Relaxed structures from a DFT study of an O vacancy in amorphous InGaZnO4 of low density (5.24 g/cm³)

They can include metastable forms and reference structures, such as a clean host or a free molecule. Learned potentials proposed many of the starting structures, and made any amorphous part.

A periodic cell (Ga24In24O95Zn24, charge +2), relaxed in r2SCAN:
167
Lattice="13.4297 0 0 0 13.4297 0 0 0 13.4297" pbc="T T T"
In 11.425 0.392 0.047
Ga 2.675 0.771 0.043
O 6.921 2.086 0.219
In 7.968 5.366 0.162
O 8.937 9.842 0.184
O 5.341 10.258 0.174
O 4.118 2.038 0.299
O 11.49 8.025 0.741
O 12.486 2.333 0.872
O 9.921 1.677 0.994
Ga 9.759 11.292 1.061
O 3.175 5.015 1.22
O 1.753 13.25 1.31
O 1.855 2.685 1.39
O 8.693 6.601 1.602
O 5.225 12.871 1.635
In 9.664 8.373 1.651
Ga 4.861 11.022 1.714
O 8.177 3.931 1.842
In 13.266 8.497 1.787
O 12.223 13.219 1.855
Ga 3.519 3.252 2.048
Ga 6.84 2.718 2.06
In 0.436 1.212 2.158
O 10.81 10.349 2.283
O 8.839 12.228 2.35
In 11.122 2.949 2.371
O 1.671 7.727 2.411
Zn 9.435 0.575 2.52
O 0.517 10.357 2.65
Zn 1.975 11.88 2.621
O 3.448 10.552 2.718
O 6.445 10.722 2.666
O 5.216 3.122 2.773
Zn 12.407 11.556 2.837
O 7.597 1.294 2.949
Zn 8.991 5.255 3.003
In 6.813 12.778 2.984
O 10.905 4.854 3.075
In 2.339 5.896 3.073
O 0.435 4.965 3.483
O 12.208 7.655 3.507
O 8.635 8.68 3.497
Zn 2.15 9.207 3.493
O 12.676 2.301 3.681
O 2.868 3.902 3.751
Ga 12.278 5.828 3.824
Zn 9.662 10.467 3.86
O 1.61 1.538 3.952
O 10.143 1.567 4.015
Ga 6.809 9.743 4.143
Ga 1.054 3.304 4.221
O 6.172 8.03 4.416
O 2.498 12.377 4.485
O 12.204 12.612 4.539
Ga 11.795 0.974 4.706
Zn 4.613 3.233 4.707
O 8.198 5.605 4.729
Ga 7.893 7.398 4.702
O 3.281 6.658 4.766
Zn 3.872 11.145 4.774
Zn 8.199 1.323 4.923
O 6.73 13.23 5.026
O 8.156 10.789 5.066
Ga 2.577 0.621 5.207
O 2.94 9.406 5.276
O 10.936 9.974 5.278
O 4.238 1.409 5.378
Zn 4.509 8.137 5.407
O 5.543 10.527 5.395
O 6.727 2.597 5.59
In 12.091 8.285 5.603
O 12.164 6.196 5.707
O 0.747 3.604 6.011
O 0.162 9.682 6.142
Ga 6.82 11.684 6.143
In 12.247 11.405 6.224
Ga 5.755 0.986 6.327
In 7.753 4.229 6.268
O 4.451 4.354 6.307
O 8.386 8.161 6.299
Ga 3.376 5.843 6.397
O 11.906 1.293 6.528
O 8.648 0.731 6.703
Ga 1.905 9.841 6.755
In 9.439 9.947 6.828
O 1.816 0.858 6.885
In 0.027 5.301 6.997
O 9.589 3.682 7.052
Zn 10.128 1.843 7.153
O 5.646 12.703 7.219
O 4.503 7.172 7.251
In 0.211 2.159 7.377
O 2.836 11.417 7.408
O 1.904 5.906 7.491
O 10.506 11.666 7.502
O 10.787 8.337 7.593
O 7.252 5.655 7.713
O 7.815 11.074 7.71
Zn 4.681 3.347 7.888
O 13.199 11.963 7.933
In 8.799 7.064 7.954
O 5.502 1.712 8.117
Ga 4.522 11.624 8.146
O 2.177 8.904 8.279
In 8.921 12.848 8.269
O 12.668 3.939 8.384
Ga 5.614 6.167 8.353
In 1.562 12.838 8.362
Zn 10.637 4.258 8.472
Zn 11.972 13.27 8.52
O 5.336 10.082 8.695
Zn 1.399 7.267 8.833
O 10.412 0.816 8.983
O 0.149 1.024 9.109
O 4.735 4.741 9.137
O 13.026 6.636 9.065
O 10.035 6.001 9.266
In 3.953 8.652 9.32
O 8.343 8.446 9.427
In 11.285 7.79 9.529
Ga 5.718 0.667 9.618
In 7.259 10.216 9.601
O 4.424 12.695 9.692
O 7.396 13.309 9.712
O 5.49 7.209 9.915
In 12.763 4.925 10.324
O 10.862 3.78 10.425
O 2.59 7.203 10.394
O 1.698 12.51 10.429
Zn 3.818 5.734 10.471
Zn 10.654 1.813 10.613
O 8.879 11.313 10.602
Zn 7.267 7.526 10.844
Zn 0.652 0.658 10.94
O 3.589 10.087 11.08
Ga 3.322 11.964 11.065
Ga 9.839 5.249 11.201
O 11.339 8.988 11.225
O 5.609 1.489 11.269
Ga 8.288 12.954 11.329
O 11.504 6.25 11.517
O 6.527 9.305 11.48
O 12.205 1.115 11.682
O 9.226 1.063 11.794
O 8.451 6.365 11.754
Zn 10.154 10.407 11.762
O 0.39 4.295 11.937
O 3.66 4.496 11.925
Zn 2.059 7.816 12.183
Ga 4.77 9.232 12.239
O 1.559 1.708 12.299
In 5.323 3.216 12.343
Zn 13.012 2.681 12.524
O 9.157 3.964 12.525
Ga 12.075 7.772 12.466
O 3.715 12.883 12.602
O 7.194 12.428 12.691
O 3.908 7.712 12.803
In 2.083 3.756 13.023
O 0.403 8.02 12.985
Zn 7.197 10.475 13.024
O 10.502 12.001 12.984
Ga 8.726 2.282 13.115
In 5.613 0.282 13.161
O 5.995 4.971 13.198
Zn 4.367 5.968 13.42

A periodic cell (Ga24In24O95Zn24, charge +2), relaxed in HSE06:
167
Lattice="13.4297 0 0 0 13.4297 0 0 0 13.4297" pbc="T T T"
Ga 2.679 0.788 0.039
Zn 4.365 5.967 0.009
In 11.44 0.387 0.069
In 7.951 5.36 0.146
O 6.928 2.083 0.221
O 8.929 9.859 0.188
O 5.364 10.22 0.208
O 4.139 2.03 0.271
O 11.48 8.058 0.758
O 12.514 2.34 0.9
O 9.952 1.711 0.977
Ga 9.739 11.308 1.068
O 3.153 5.017 1.216
O 1.885 2.662 1.347
O 1.767 13.26 1.304
O 8.707 6.592 1.561
In 9.628 8.378 1.612
O 5.245 12.864 1.619
Ga 4.881 11.023 1.721
O 8.137 3.951 1.828
In 13.263 8.492 1.795
O 12.264 13.227 1.854
Ga 3.505 3.271 2.043
Ga 6.819 2.729 2.05
In 0.46 1.213 2.16
O 10.772 10.384 2.305
O 8.784 12.307 2.254
In 11.164 2.945 2.39
O 1.661 7.715 2.403
Zn 9.396 0.633 2.493
O 0.509 10.351 2.632
Zn 1.981 11.876 2.604
O 3.455 10.553 2.703
O 6.439 10.741 2.705
O 5.194 3.125 2.763
Zn 12.394 11.557 2.835
O 7.571 1.324 2.967
Zn 8.992 5.253 2.978
In 6.811 12.797 2.98
O 10.911 4.842 3.085
In 2.313 5.891 3.069
O 0.424 4.957 3.503
O 12.247 7.649 3.535
O 8.653 8.644 3.479
Zn 2.159 9.206 3.464
O 12.695 2.282 3.695
O 2.844 3.903 3.735
Ga 12.274 5.826 3.841
O 1.623 1.542 3.947
Zn 9.678 10.37 3.9
O 10.161 1.57 3.993
Ga 1.046 3.295 4.235
Ga 6.797 9.752 4.168
O 6.193 8.035 4.427
O 2.509 12.379 4.471
O 12.195 12.594 4.558
Ga 11.792 0.956 4.704
Zn 4.582 3.22 4.699
O 8.198 5.6 4.717
O 3.278 6.636 4.742
Ga 7.908 7.394 4.705
Zn 3.867 11.128 4.766
Zn 8.188 1.329 4.928
O 6.734 13.226 5.022
O 8.163 10.762 5.074
Ga 2.575 0.613 5.202
O 2.938 9.393 5.265
O 10.951 9.941 5.322
O 4.239 1.394 5.373
Zn 4.506 8.107 5.39
O 5.544 10.535 5.411
O 6.743 2.603 5.63
In 12.123 8.275 5.621
O 12.182 6.198 5.728
O 0.745 3.586 6.026
Ga 6.83 11.685 6.141
O 0.169 9.675 6.17
In 12.243 11.391 6.238
Ga 5.751 0.988 6.329
In 7.773 4.243 6.268
O 4.397 4.32 6.301
O 8.444 8.138 6.294
Ga 3.368 5.83 6.378
O 11.91 1.298 6.519
O 8.687 0.704 6.678
Ga 1.923 9.827 6.756
O 1.803 0.841 6.877
In 9.448 9.934 6.858
In 0.03 5.277 7.003
O 9.583 3.681 7.077
Zn 10.133 1.844 7.156
O 4.514 7.137 7.202
O 5.653 12.704 7.212
In 0.206 2.143 7.376
O 2.838 11.412 7.417
O 1.887 5.925 7.458
O 10.506 11.651 7.514
O 10.793 8.345 7.634
O 7.257 5.67 7.701
O 7.823 11.074 7.712
Zn 4.661 3.346 7.896
O 13.192 11.962 7.931
In 8.802 7.071 7.972
O 5.482 1.706 8.115
Ga 4.526 11.636 8.143
Ga 5.61 6.175 8.334
O 2.209 8.893 8.275
In 1.551 12.826 8.349
In 8.927 12.849 8.252
O 12.673 3.947 8.397
Zn 10.639 4.279 8.485
Zn 11.969 13.266 8.532
O 5.325 10.099 8.72
Zn 1.42 7.256 8.836
O 10.406 0.81 8.988
O 0.148 1.018 9.1
O 4.739 4.754 9.123
O 13.043 6.636 9.116
O 10.043 6.021 9.278
O 8.294 8.448 9.408
In 3.946 8.683 9.367
In 11.315 7.786 9.54
Ga 5.723 0.676 9.614
In 7.25 10.22 9.598
O 4.435 12.7 9.69
O 7.407 13.329 9.684
O 5.465 7.219 9.892
In 12.75 4.928 10.346
O 10.86 3.79 10.435
O 2.595 7.215 10.407
O 1.709 12.512 10.408
Zn 3.837 5.748 10.471
Zn 10.645 1.807 10.624
O 8.856 11.313 10.615
Zn 7.248 7.531 10.839
Zn 0.653 0.655 10.933
O 3.594 10.101 11.106
Ga 3.328 11.978 11.059
Ga 9.836 5.257 11.211
O 11.339 8.983 11.228
O 5.627 1.506 11.259
Ga 8.265 12.969 11.307
O 11.496 6.248 11.547
O 6.505 9.307 11.473
O 12.2 1.114 11.706
O 8.426 6.351 11.739
O 9.207 1.063 11.794
Zn 10.177 10.438 11.757
O 0.391 4.284 11.934
O 3.662 4.492 11.917
Zn 2.05 7.823 12.195
O 1.565 1.711 12.282
In 5.32 3.216 12.333
Ga 4.766 9.234 12.265
Zn 13.02 2.672 12.546
O 9.14 3.968 12.518
Ga 12.063 7.779 12.484
O 7.15 12.434 12.64
O 3.715 12.899 12.591
O 3.903 7.713 12.812
In 2.09 3.751 12.995
O 0.388 8.022 13
Zn 7.194 10.489 12.993
O 10.535 11.998 13.008
Ga 8.727 2.288 13.113
In 5.607 0.295 13.153
O 5.986 4.965 13.182

A periodic cell (Ga24In24O95Zn24, charge +2), relaxed in r2SCAN:
167
Lattice="13.4297 0 0 0 13.4297 0 0 0 13.4297" pbc="T T T"
In 11.454 0.291 0.089
In 7.98 5.332 0.204
O 8.884 9.765 0.2
O 5.3 10.166 0.209
O 4.114 2.041 0.323
O 6.905 2.03 0.258
O 11.455 8.263 0.562
O 12.481 2.232 0.895
O 9.919 1.599 1.003
Ga 9.641 11.236 1.073
O 3.179 5.047 1.239
O 1.924 13.363 1.312
O 1.806 2.772 1.429
O 8.848 6.514 1.621
In 13.277 8.293 1.608
In 9.757 8.319 1.742
O 5.046 12.79 1.708
Ga 4.819 10.843 1.762
O 12.411 13.062 1.805
O 8.149 3.893 1.874
Ga 6.809 2.69 2.078
Ga 3.485 3.295 2.077
In 0.484 1.167 2.173
O 10.711 10.35 2.315
O 8.7 12.195 2.325
In 11.125 2.816 2.409
O 1.695 7.765 2.395
Zn 9.324 0.523 2.492
Zn 3.074 12.762 2.645
O 5.18 3.076 2.802
O 3.326 10.716 2.756
O 6.363 10.679 2.754
Zn 12.407 11.462 2.873
O 7.523 1.241 2.958
Zn 9.005 5.186 3.047
In 6.708 12.736 3.033
In 2.342 5.939 3.086
O 11.937 7.423 3.077
O 0.059 9.834 3.122
O 10.871 4.649 3.239
O 0.429 4.914 3.348
Zn 2.037 9.386 3.43
O 8.595 8.648 3.533
O 12.705 2.158 3.695
O 2.895 3.968 3.798
Ga 12.258 5.725 3.764
Zn 9.638 10.462 3.907
O 10.124 1.437 4.008
O 1.743 1.574 3.972
Ga 1.075 3.322 4.196
Ga 6.835 9.683 4.202
O 6.115 7.976 4.351
O 3.339 12.83 4.507
O 12.205 12.536 4.574
Ga 11.78 0.881 4.741
Zn 4.725 3.385 4.721
O 8.175 5.571 4.742
Ga 7.833 7.349 4.721
O 3.202 6.734 4.802
In 12.515 8.579 4.783
Zn 8.216 1.272 4.923
Zn 3.932 11.118 4.89
O 8.153 10.806 5.082
O 6.665 13.214 5.057
O 2.915 9.475 5.249
O 10.958 9.879 5.264
Ga 2.733 0.876 5.367
Zn 4.495 8.172 5.404
O 6.794 2.588 5.543
O 12.478 6.514 5.474
O 5.584 10.404 5.51
O 4.253 1.807 5.867
O 0.628 3.664 5.952
O 0.196 9.761 6.125
Ga 6.803 11.656 6.196
In 7.742 4.222 6.297
O 4.628 4.562 6.282
O 8.174 8.161 6.325
In 12.183 11.349 6.296
Ga 5.885 1.023 6.428
Ga 3.35 5.897 6.414
O 11.836 1.263 6.554
O 8.514 0.683 6.763
In 9.416 9.85 6.808
Ga 1.913 9.87 6.766
O 1.725 0.908 6.896
In 13.387 5.425 6.937
O 9.584 3.632 7.031
Zn 10.031 1.782 7.181
O 5.631 12.708 7.25
O 4.468 7.227 7.305
In 0.118 2.236 7.358
O 2.809 11.474 7.386
O 1.873 5.883 7.494
O 10.436 11.61 7.469
Zn 4.587 3.235 7.704
O 10.476 8.278 7.75
O 7.789 11.014 7.74
O 7.208 5.586 7.764
In 8.672 7.076 8.003
O 13.151 11.989 7.974
O 5.701 1.778 8.198
Ga 4.49 11.641 8.174
O 12.605 4.012 8.311
Ga 5.523 6.029 8.312
O 2.157 8.917 8.275
In 8.884 12.771 8.313
In 1.514 12.877 8.368
Zn 10.566 4.231 8.487
Zn 11.949 13.323 8.523
O 5.269 10.09 8.74
Zn 1.343 7.285 8.802
O 10.349 0.777 9.002
O 4.543 4.625 9.017
O 12.976 6.637 9.045
O 0.097 1.095 9.101
In 3.962 8.553 9.249
O 9.916 5.916 9.304
In 11.195 7.724 9.536
O 8.156 8.363 9.514
In 7.204 10.178 9.631
Ga 5.737 0.671 9.657
O 4.375 12.741 9.688
O 7.356 13.199 9.774
O 5.4 7.042 9.927
In 12.724 4.909 10.296
O 2.553 7.151 10.339
O 10.854 3.724 10.435
Zn 3.754 5.643 10.415
O 1.663 12.561 10.432
Zn 10.605 1.766 10.645
O 8.826 11.229 10.674
Zn 0.597 0.698 10.927
Zn 7.138 7.423 10.89
Ga 3.285 11.962 11.043
O 3.511 10.092 11.081
Ga 9.774 5.201 11.184
O 11.345 9.005 11.156
O 5.61 1.468 11.319
Ga 8.256 12.872 11.395
O 11.445 6.234 11.477
O 6.426 9.249 11.49
O 12.172 1.083 11.715
O 9.169 1.011 11.802
O 8.395 6.311 11.792
Zn 10.106 10.316 11.825
O 0.307 4.304 11.96
O 3.635 4.496 11.951
Zn 2.044 7.738 12.108
Ga 4.681 9.224 12.222
O 1.529 1.775 12.268
In 5.305 3.204 12.365
Ga 12.038 7.77 12.364
Zn 12.946 2.679 12.546
O 9.135 3.907 12.539
O 3.708 12.9 12.564
O 3.852 7.692 12.8
O 7.143 12.362 12.764
O 0.384 7.864 12.922
Zn 7.155 10.375 13.018
O 10.423 11.97 13.023
Ga 8.709 2.225 13.13
In 2.019 3.827 13.054
In 5.59 0.247 13.201
O 5.99 4.938 13.25
Ga 2.688 0.836 13.35
Zn 4.373 5.965 13.401

A periodic cell (Ga24In24O95Zn24, charge +2), relaxed in HSE06:
167
Lattice="13.4297 0 0 0 13.4297 0 0 0 13.4297" pbc="T T T"
Zn 4.365 5.97 0.008
In 11.472 0.298 0.105
In 7.957 5.328 0.188
O 8.876 9.803 0.195
O 5.335 10.139 0.22
O 4.147 2.016 0.285
O 6.912 2.036 0.251
O 11.427 8.195 0.617
O 12.506 2.239 0.918
O 9.947 1.636 0.985
Ga 9.643 11.266 1.074
O 3.151 5.057 1.247
O 1.908 13.367 1.287
O 1.851 2.738 1.374
O 8.796 6.528 1.597
In 13.262 8.284 1.638
In 9.659 8.346 1.663
O 5.053 12.774 1.708
Ga 4.866 10.834 1.762
O 12.425 13.069 1.807
O 8.124 3.909 1.851
Ga 6.789 2.709 2.06
Ga 3.473 3.32 2.079
In 0.492 1.166 2.177
O 8.658 12.282 2.215
O 10.68 10.369 2.319
In 11.153 2.819 2.419
O 1.684 7.742 2.405
Zn 9.291 0.59 2.471
Zn 3.01 12.656 2.606
O 3.358 10.659 2.713
O 5.167 3.117 2.778
O 6.393 10.689 2.768
Zn 12.4 11.461 2.875
O 7.492 1.275 2.97
Zn 9.002 5.19 3.018
In 6.72 12.752 3.011
In 2.315 5.929 3.102
O 12.015 7.407 3.134
O 0.061 9.832 3.116
O 10.873 4.653 3.222
O 0.42 4.891 3.375
Zn 2.042 9.377 3.413
O 8.596 8.624 3.51
O 12.7 2.147 3.703
O 2.868 3.958 3.786
Ga 12.258 5.707 3.799
Zn 9.673 10.352 3.942
O 10.126 1.448 3.997
O 1.714 1.574 3.955
Ga 1.064 3.31 4.22
Ga 6.842 9.688 4.213
O 6.137 7.983 4.382
O 3.062 12.676 4.494
O 12.179 12.523 4.587
Ga 11.766 0.87 4.738
Zn 4.665 3.341 4.721
O 8.175 5.561 4.73
Ga 7.851 7.342 4.723
O 3.202 6.676 4.815
In 12.548 8.55 4.815
Zn 8.198 1.279 4.93
Zn 3.939 11.095 4.878
O 6.689 13.201 5.036
O 8.18 10.775 5.09
O 2.928 9.44 5.244
Ga 2.681 0.804 5.324
O 10.989 9.832 5.304
Zn 4.485 8.117 5.394
O 12.473 6.479 5.519
O 5.599 10.436 5.496
O 4.269 1.651 5.647
O 6.797 2.591 5.604
O 0.632 3.649 5.975
O 0.218 9.752 6.123
Ga 6.834 11.662 6.182
In 7.767 4.232 6.297
O 4.514 4.458 6.318
O 8.261 8.136 6.313
In 12.195 11.331 6.291
Ga 5.836 1.009 6.388
Ga 3.339 5.866 6.441
O 11.854 1.27 6.545
O 8.58 0.655 6.732
In 9.437 9.848 6.837
Ga 1.936 9.86 6.757
O 1.746 0.912 6.9
In 13.396 5.398 6.962
O 9.579 3.637 7.064
Zn 10.052 1.787 7.181
O 5.643 12.702 7.224
O 4.471 7.192 7.288
In 0.128 2.221 7.362
O 2.819 11.461 7.4
O 1.862 5.875 7.518
O 10.457 11.6 7.477
O 7.211 5.621 7.736
O 7.806 11.023 7.738
Zn 4.644 3.302 7.826
O 10.478 8.31 7.825
In 8.7 7.083 8.015
O 13.163 11.985 7.951
O 5.596 1.739 8.165
Ga 4.505 11.651 8.16
O 12.618 4.009 8.337
Ga 5.555 6.102 8.348
O 2.171 8.906 8.265
In 8.903 12.777 8.293
In 1.515 12.867 8.347
Zn 10.579 4.245 8.505
Zn 11.956 13.313 8.513
O 5.268 10.101 8.741
Zn 1.354 7.278 8.821
O 10.359 0.771 9.005
O 0.104 1.08 9.089
O 4.639 4.688 9.102
O 12.985 6.634 9.093
O 9.926 5.93 9.32
In 3.939 8.609 9.292
O 8.113 8.366 9.485
Ga 5.726 0.677 9.648
In 11.225 7.72 9.571
In 7.201 10.182 9.612
O 4.397 12.729 9.686
O 7.371 13.258 9.726
O 5.386 7.121 9.937
In 12.715 4.913 10.321
O 2.548 7.191 10.371
O 1.679 12.557 10.403
O 10.86 3.737 10.454
Zn 3.777 5.707 10.459
Zn 10.611 1.76 10.651
O 8.799 11.26 10.669
Zn 0.606 0.689 10.917
Zn 7.147 7.458 10.906
Ga 3.293 11.972 11.037
O 3.528 10.1 11.096
Ga 9.775 5.215 11.197
O 11.34 9.011 11.182
O 5.618 1.496 11.294
Ga 8.22 12.917 11.356
O 11.443 6.251 11.494
O 6.428 9.279 11.479
O 12.178 1.08 11.732
O 9.159 1.023 11.8
O 8.386 6.316 11.792
Zn 10.138 10.39 11.791
O 0.305 4.306 11.97
O 3.628 4.501 11.955
Zn 2.033 7.786 12.143
O 1.537 1.784 12.243
Ga 4.697 9.224 12.236
In 5.295 3.213 12.346
Ga 12.019 7.785 12.402
O 9.117 3.921 12.529
Zn 12.964 2.667 12.563
O 3.7 12.916 12.55
O 7.096 12.397 12.702
O 3.856 7.7 12.809
In 2.02 3.831 13.033
O 0.362 7.914 12.953
Zn 7.159 10.424 12.978
O 10.473 11.971 13.036
Ga 8.71 2.24 13.126
In 5.569 0.273 13.197
O 5.978 4.942 13.224
Ga 2.683 0.857 13.349

A periodic cell (Ga24In24O95Zn24, charge +2), relaxed in r2SCAN:
167
Lattice="13.4297 0 0 0 13.4297 0 0 0 13.4297" pbc="T T T"
Zn 4.306 5.93 0.063
O 6.834 1.957 0.229
O 3.86 2.13 0.309
In 7.829 5.122 0.256
O 9.19 9.614 0.274
O 5.627 10.045 0.433
O 12.122 2.4 0.696
O 11.339 7.419 0.694
Ga 10.392 10.883 0.978
O 9.697 1.275 1.135
O 1.576 3.034 1.348
O 1.844 0.003 1.431
O 3.35 5.179 1.513
O 4.9 12.849 1.492
O 12.465 13.219 1.489
In 9.572 8.002 1.596
O 8.304 6.447 1.709
O 11.837 10.041 1.825
Ga 4.833 10.95 1.77
In 12.945 8.194 1.858
In 0.334 1.394 1.958
Ga 3.368 3.328 1.983
O 8.023 3.712 2.024
Ga 6.697 2.469 2.1
In 10.754 2.742 2.326
O 3.18 10.479 2.285
O 9.606 11.703 2.41
Zn 12.68 11.685 2.535
Zn 9.026 0.058 2.553
O 1.378 7.831 2.654
Zn 2.241 12.114 2.724
O 5.015 2.734 2.827
O 7.275 0.906 2.901
O 10.642 4.643 3.12
Zn 8.744 5.146 3.14
In 2.26 5.987 3.161
O 6.007 11.167 3.197
In 5.477 13.259 3.437
O 12.46 2.221 3.547
O 8.97 8.667 3.457
Zn 2.104 9.4 3.49
O 0.336 4.973 3.634
O 11.893 7.363 3.605
O 0.74 10.964 3.647
O 2.817 3.932 3.781
O 9.845 1.361 3.948
O 1.551 1.556 3.857
Ga 12.027 5.537 3.918
Zn 9.728 10.463 3.879
Ga 1.045 3.313 4.209
O 11.97 12.653 4.252
O 3.443 12.755 4.26
Ga 11.564 0.952 4.608
O 6.25 8.43 4.577
Ga 6.615 10.225 4.622
Zn 4.493 3.305 4.725
Ga 7.956 7.669 4.678
O 8.003 5.822 4.769
O 3.34 6.68 4.818
Zn 8.074 1.268 4.896
O 6.432 0.031 5.234
Ga 2.591 0.755 5.153
O 11.204 9.985 5.219
O 8.268 10.98 5.17
O 2.946 9.49 5.33
Zn 4.514 8.175 5.417
In 12.911 11.29 5.372
Zn 3.79 11.277 5.513
O 6.779 2.57 5.694
In 11.881 7.995 5.678
O 4.079 1.666 5.763
O 11.836 5.759 5.857
O 0.852 3.556 6.021
O 5.669 10.933 6.061
In 7.541 4.379 6.239
O 4.735 4.468 6.299
O 0.443 7.868 6.254
O 8.67 8.298 6.255
O 11.718 1.249 6.433
Ga 7.284 12.165 6.381
O 1.389 0.463 6.509
Ga 3.538 5.882 6.458
O 8.652 0.202 6.64
Ga 5.697 1.169 6.592
O 9.419 3.586 6.734
Ga 1.629 9.238 6.685
In 0.262 5.463 6.857
In 9.764 10.123 6.862
O 0.651 10.85 6.955
Zn 9.818 1.774 7.086
In 0.092 2.06 7.222
O 4.603 7.244 7.268
Zn 10.853 4.638 7.361
O 3.344 11.763 7.351
O 2.137 5.719 7.631
O 10.928 8.443 7.607
O 6.135 13.007 7.707
O 7.283 5.756 7.776
O 10.803 11.713 7.825
In 8.878 7.113 7.899
O 8.077 11.002 7.866
Zn 4.657 3.5 7.96
O 12.616 3.893 8.103
Ga 4.976 11.615 8.128
In 1.557 12.47 8.093
Zn 11.827 13.263 8.059
O 5.455 1.888 8.335
O 2.295 8.894 8.339
Ga 5.673 6.29 8.461
In 9.053 12.738 8.596
O 0.034 0.555 8.791
O 10.338 0.963 8.837
O 10.31 5.886 8.796
O 5.535 10.013 8.823
Zn 1.537 7.198 8.889
O 13.16 6.548 8.986
O 4.736 4.875 9.205
In 11.377 7.639 9.474
In 4.03 8.712 9.46
Ga 5.846 0.597 9.633
O 8.563 8.279 9.585
In 7.424 10.022 9.689
O 4.705 12.536 9.803
O 7.6 0.038 9.959
In 12.629 4.783 10.022
O 5.614 7.304 10.002
O 1.768 12.368 10.193
Zn 10.647 1.704 10.516
O 2.634 7.245 10.504
Zn 3.713 5.687 10.556
O 9.008 11.283 10.597
Zn 0.563 0.456 10.786
O 10.987 3.618 10.815
Ga 3.394 11.894 10.94
Zn 7.389 7.392 10.961
O 11.498 8.864 11.176
O 3.744 10.037 11.201
O 5.553 1.383 11.331
O 11.471 6.164 11.371
O 12.232 1.049 11.538
Ga 9.931 4.997 11.502
Zn 10.432 10.373 11.544
Ga 8.408 12.828 11.5
O 0.301 4.065 11.602
O 6.718 9.209 11.642
O 8.475 6.071 11.818
O 9.405 0.924 11.938
O 3.498 4.442 11.995
O 1.635 1.367 12.148
Zn 12.363 2.946 12.339
In 5.163 3.113 12.348
Zn 2.077 7.799 12.324
Ga 12.078 7.588 12.444
Ga 4.93 9.196 12.394
O 3.762 12.717 12.539
In 1.876 3.373 12.731
O 7.326 12.279 12.843
O 9.238 3.776 12.86
O 3.945 7.714 12.902
O 10.687 11.811 12.857
In 5.676 0.09 13.092
O 5.896 4.858 13.139
O 0.358 7.865 13.085
Ga 8.67 2.065 13.237
Zn 7.453 10.321 13.208
In 11.331 0.355 13.319
Ga 2.741 0.561 13.401
